Sc2Ir3Zn (P-3m1)

The starting structure is a guess, made by putting other elements into another crystal's structure, and relaxing or resizing it with learned potentials.

Structure relaxed by r2SCAN in our DFT code. Relaxed separately: PBEsol (our DFT code) and the machine-learned potential PET-OMat-S.

Computing times, on virtual CPUs of a shared AMD EPYC server
Method | k-points | One run
r2SCAN (our DFT code) | 9×9×7 | 35 s on 1 CPU
r2SCAN (VASP) | 9×9×7 | not given
PBEsol (our DFT code) | 9×9×7 | 24 s on 1 CPU
r2SCAN+SOC (our DFT code) | 9×9×7 | 92 s on 1 CPU
HSE06 (our DFT code) | 9×9×7 | 33 s on 8 CPUs
PET-OMat-S | n/a | under 1 s on 1 CPU
One run is the wall time to compute the 6-atom cell from scratch, at fixed geometry with those k-points, plus any analysis of its bands, orbitals and charges, which differs between methods.

The density of states is a broadened average over interpolated bands, and can be 20% or more from the value at the Fermi level itself.

The crystal is trigonal (P-3m1). Its primitive cell in POSCAR format:
Sc2Ir3Zn
1.0
4.4575 0 0
-2.2288 3.8603 0
0 0 5.397
Sc Zn Ir
2 1 3
Direct
0.3333 0.6667 0.1796
0.6667 0.3333 0.8204
0 0 0.5
0 0 0
0.3333 0.6667 0.6699
0.6667 0.3333 0.3301

Formation energy (eV/atom): r2SCAN gives −0.845, PBEsol gives −0.734, PET-OMat-S gives −0.750
Volume per atom (Å³): r2SCAN gives 15.48, PBEsol gives 15.18, PET-OMat-S gives 15.87
Bulk modulus (GPa): PBEsol gives 194, PET-OMat-S gives 165
Density of states at E_F (states/eV per atom): r2SCAN gives 0.30, PBEsol gives 0.32
Shear modulus (GPa): PBEsol gives 78, PET-OMat-S gives 55
Debye temperature from elasticity (K): PBEsol gives 326, PET-OMat-S gives 276
Highest phonon at Γ (cm⁻¹): PBEsol gives 292, PET-OMat-S gives 269

It has no band gap in r2SCAN. It has none in HSE06 either.

At 0 K, PBEsol finds no imaginary vibration at the zone centre.